Relaxed point defects in SiTe2Mg2Li4 (P-3m1)

Each is one defect in a periodic cell, named by the atoms that it adds and removes. Nearby atoms may have rearranged, and its site needn't be the most stable one. Unless it was free, the lattice is the bulk crystal's, which may come from another functional.

One Te vacancy (Li28Mg14Si7Te13), relaxed in r2SCAN:
62
Lattice="-2.2628 -11.7576 0 -9.051 7.8384 0 13.5765 -7.8384 -11.3116" pbc="T T T"
Si 9.055 -15.678 -11.289
Si 2.266 -11.751 -11.295
Si 6.784 -11.753 -11.308
Si 11.311 -11.761 -11.31
Si 4.523 -7.839 -11.293
Si 9.057 -7.836 -11.308
Si 6.788 -3.92 -11.307
Mg 4.522 -13.06 -10.476
Mg 9.048 -13.063 -10.473
Mg 6.79 -9.141 -10.472
Mg 11.316 -9.146 -10.476
Mg 4.526 -5.23 -10.475
Mg 9.055 -5.223 -10.474
Mg 2.265 -9.144 -10.272
Li 2.26 -11.752 -8.636
Li 6.787 -11.766 -8.618
Li 0.006 -7.837 -8.633
Li 4.525 -7.842 -8.634
Li 9.046 -7.833 -8.618
Li 2.27 -3.915 -8.619
Li 6.788 -3.919 -8.619
Te 4.505 -13.036 -7.53
Te 6.754 -9.155 -7.528
Te -2.227 -9.141 -7.529
Te 4.511 -5.258 -7.528
Te 0.027 -5.25 -7.527
Te 2.272 -1.269 -7.53
Li 0.138 -10.366 -6.674
Li 4.382 -10.371 -6.677
Li 2.267 -6.696 -6.674
Li -2.267 -6.518 -6.612
Li 6.804 -6.534 -6.612
Li 0.001 -2.613 -6.614
Li 4.515 -2.623 -6.614
Li -2.255 -9.145 -4.698
Li -4.528 -5.22 -4.698
Li 0.008 -5.229 -4.698
Li 4.523 -5.23 -4.697
Li -2.269 -1.31 -4.698
Li 2.261 -1.295 -4.699
Li 2.261 -9.144 -4.601
Te 0.008 -10.441 -3.793
Te -2.265 -6.531 -3.77
Te 2.265 -6.545 -3.796
Te -4.538 -2.606 -3.8
Te 0 -2.612 -3.776
Te 4.523 -2.615 -3.774
Te -2.254 1.309 -3.77
Li -4.526 -7.838 -2.675
Li -0.004 -7.833 -2.675
Li -6.796 -3.919 -2.68
Li -2.265 -3.925 -2.685
Li 2.263 -3.92 -2.687
Li -4.512 0.006 -2.68
Li 0.004 0.002 -2.68
Mg -2.265 -6.562 -0.812
Mg -6.787 -6.53 -0.823
Mg -9.075 -2.592 -0.816
Mg -4.528 -2.61 -0.834
Mg -0.003 -2.613 -0.825
Mg -6.785 1.302 -0.827
Mg -2.232 1.324 -0.812
